Relaxed surfaces of AgInS2 (Pna21)

Miller indices refer to the conventional cell with roughly a = 7.0 Å, b = 8.3 Å, c = 6.7 Å. A slab's termination, or an adsorbate's site, needn't be the most stable one. Unless it was free, the lattice is the bulk crystal's, which may come from another functional.

A (010) slab with H added as an adsorbate (8 Ag, 1 H, 8 In and 16 S atoms, net moment 0.8 μB), relaxed in r2SCAN+rVV10 with the first 16 atoms held:
33
Lattice="6.7145 0 0 0 7.0094 0 0 0 28.8747" pbc="T T F"
S 5.817 3.359 5.527
S 2.49 0.718 6.083
In 3.744 2.762 6.456
Ag 0.07 1.359 6.593
Ag 6.592 4.03 7.835
S 2.468 4.166 8.023
In 3.325 6.483 8.04
S 5.824 6.528 8.034
S 2.466 0.524 10.112
In 6.701 0.557 10.098
Ag 3.372 2.911 10.066
S 5.922 2.919 10.071
In 6.696 4.064 12.128
S 5.91 6.408 12.129
S 2.459 3.994 12.195
Ag 3.378 6.363 12.172
Ag 0.035 0.606 14.233
In 3.356 2.926 14.218
S 5.829 2.975 14.174
S 2.571 0.585 14.287
S 2.499 4.118 16.22
S 5.869 6.355 16.25
In 3.397 6.449 16.314
Ag 6.614 3.89 16.441
Ag 3.261 2.879 18.307
S 2.531 0.395 18.448
In 6.702 0.363 18.357
S 5.814 2.646 18.517
In 0.909 4.127 19.561
Ag 3.622 5.381 19.791
S 6.053 5.956 20.234
H 3.024 2.81 21.25
S 2.423 3.956 21.624

A (010) slab with H added as an adsorbate (8 Ag, 1 H, 8 In and 16 S atoms, net moment 0.1 μB), relaxed in r2SCAN+rVV10 with the first 16 atoms held:
33
Lattice="6.7145 0 0 0 7.0094 0 0 0 28.8747" pbc="T T F"
S 5.817 3.359 5.527
S 2.49 0.718 6.083
In 3.744 2.762 6.456
Ag 0.07 1.359 6.593
Ag 6.592 4.03 7.835
S 2.468 4.166 8.023
In 3.325 6.483 8.04
S 5.824 6.528 8.034
S 2.466 0.524 10.112
In 6.701 0.557 10.098
Ag 3.372 2.911 10.066
S 5.922 2.919 10.071
In 6.696 4.064 12.128
S 5.91 6.408 12.129
S 2.459 3.994 12.195
Ag 3.378 6.363 12.172
Ag 0 0.621 14.242
S 2.537 0.6 14.245
In 3.339 2.943 14.245
S 5.815 2.997 14.167
Ag 0.006 4.053 16.317
S 2.53 4.091 16.285
S 5.794 6.446 16.278
In 3.318 6.455 16.286
S 2.405 0.505 18.329
S 5.804 2.828 18.296
In 6.599 0.48 18.387
Ag 3.298 2.939 18.462
Ag 3.435 5.784 19.839
S 2.187 3.852 20.434
S 5.752 6.379 20.38
In 6.454 3.964 20.506
H 5.601 3.214 21.79

A (010) slab with H added as an adsorbate (8 Ag, 1 H, 8 In and 16 S atoms, net moment 1 μB), relaxed in r2SCAN+rVV10 with the first 16 atoms held:
33
Lattice="6.7145 0 0 0 7.0094 0 0 0 28.8747" pbc="T T F"
S 5.817 3.359 5.527
S 2.49 0.718 6.083
In 3.744 2.762 6.456
Ag 0.07 1.359 6.593
Ag 6.592 4.03 7.835
S 2.468 4.166 8.023
In 3.325 6.483 8.04
S 5.824 6.528 8.034
S 2.466 0.524 10.112
In 6.701 0.557 10.098
Ag 3.372 2.911 10.066
S 5.922 2.919 10.071
In 6.696 4.064 12.128
S 5.91 6.408 12.129
S 2.459 3.994 12.195
Ag 3.378 6.363 12.172
S 2.467 0.598 14.191
Ag 6.657 0.714 14.199
In 3.325 2.917 14.24
S 5.818 3.1 14.246
S 5.604 6.51 16.152
S 2.514 3.997 16.285
In 3.129 6.407 16.252
Ag 6.661 4.192 16.408
H 0.586 4.931 17.889
S 5.492 2.702 18.248
S 2.208 0.405 18.306
In 6.418 0.43 18.325
Ag 3.016 2.81 18.704
In 0.11 4.25 19.698
Ag 3.167 5.559 19.79
S 5.534 6.252 20.281
S 2.08 3.621 20.853

A (010) slab with H added as an adsorbate (8 Ag, 1 H, 8 In and 16 S atoms, net moment 0.8 μB), relaxed in r2SCAN+rVV10 with the first 16 atoms held:
33
Lattice="6.7145 0 0 0 7.0094 0 0 0 28.8747" pbc="T T F"
S 5.817 3.359 5.527
S 2.49 0.718 6.083
In 3.744 2.762 6.456
Ag 0.07 1.359 6.593
Ag 6.592 4.03 7.835
S 2.468 4.166 8.023
In 3.325 6.483 8.04
S 5.824 6.528 8.034
S 2.466 0.524 10.112
In 6.701 0.557 10.098
Ag 3.372 2.911 10.066
S 5.922 2.919 10.071
In 6.696 4.064 12.128
S 5.91 6.408 12.129
S 2.459 3.994 12.195
Ag 3.378 6.363 12.172
Ag 0.048 0.585 14.208
In 3.364 2.964 14.24
S 5.85 2.999 14.202
S 2.571 0.619 14.26
Ag 0.148 4.607 15.827
S 2.56 4.152 16.278
In 3.275 6.546 16.368
S 5.753 6.723 16.383
S 2.478 0.616 18.434
In 6.695 0.454 18.556
Ag 3.042 3.197 18.553
S 5.653 2.75 18.875
In 0.736 4.564 19.699
Ag 3.497 5.796 19.94
H 5.297 2.433 20.139
S 5.884 6.335 20.549
S 2.585 3.719 20.992

A (010) slab with H added as an adsorbate (8 Ag, 1 H, 8 In and 16 S atoms, net moment 1 μB), relaxed in r2SCAN+rVV10 with the first 16 atoms held:
33
Lattice="6.7145 0 0 0 7.0094 0 0 0 28.8747" pbc="T T F"
S 5.817 3.359 5.527
S 2.49 0.718 6.083
In 3.744 2.762 6.456
Ag 0.07 1.359 6.593
Ag 6.592 4.03 7.835
S 2.468 4.166 8.023
In 3.325 6.483 8.04
S 5.824 6.528 8.034
S 2.466 0.524 10.112
In 6.701 0.557 10.098
Ag 3.372 2.911 10.066
S 5.922 2.919 10.071
In 6.696 4.064 12.128
S 5.91 6.408 12.129
S 2.459 3.994 12.195
Ag 3.378 6.363 12.172
Ag 0.073 0.612 14.214
In 3.344 2.909 14.217
S 5.821 2.982 14.169
S 2.605 0.559 14.301
S 2.497 4.119 16.2
Ag 6.662 4.087 16.298
S 5.894 6.518 16.32
In 3.41 6.443 16.371
In 0.066 0.527 18.401
S 2.559 0.624 18.394
S 5.926 2.837 18.412
H 3.948 4.814 18.373
Ag 3.299 3.12 18.495
Ag 3.572 5.725 19.876
In 0.42 4.251 20.005
S 6.013 6.362 20.435
S 2.51 3.697 20.926

A (010) slab (8 Ag, 8 In and 16 S atoms), relaxed in r2SCAN+rVV10 with the first 16 atoms held:
32
Lattice="6.7145 0 0 0 7.0094 0 0 0 28.8747" pbc="T T F"
S 5.817 3.359 5.527
S 2.49 0.718 6.083
In 3.744 2.762 6.456
Ag 0.07 1.359 6.593
Ag 6.592 4.03 7.835
S 2.468 4.166 8.023
In 3.325 6.483 8.04
S 5.824 6.528 8.034
S 2.466 0.524 10.112
In 6.701 0.557 10.098
Ag 3.372 2.911 10.066
S 5.922 2.919 10.071
In 6.696 4.064 12.128
S 5.91 6.408 12.129
S 2.459 3.994 12.195
Ag 3.378 6.363 12.172
Ag 0.027 0.646 14.197
S 2.554 0.606 14.24
In 3.345 2.947 14.244
S 5.819 3.014 14.176
Ag 0.014 4.122 16.285
S 2.565 4.094 16.297
In 3.341 6.455 16.27
S 5.819 6.504 16.261
S 2.473 0.485 18.338
In 6.691 0.541 18.329
S 5.844 2.862 18.338
Ag 3.26 2.977 18.52
Ag 3.442 5.654 19.776
In 0.411 4.261 19.912
S 5.861 6.297 20.287
S 2.482 3.648 20.834
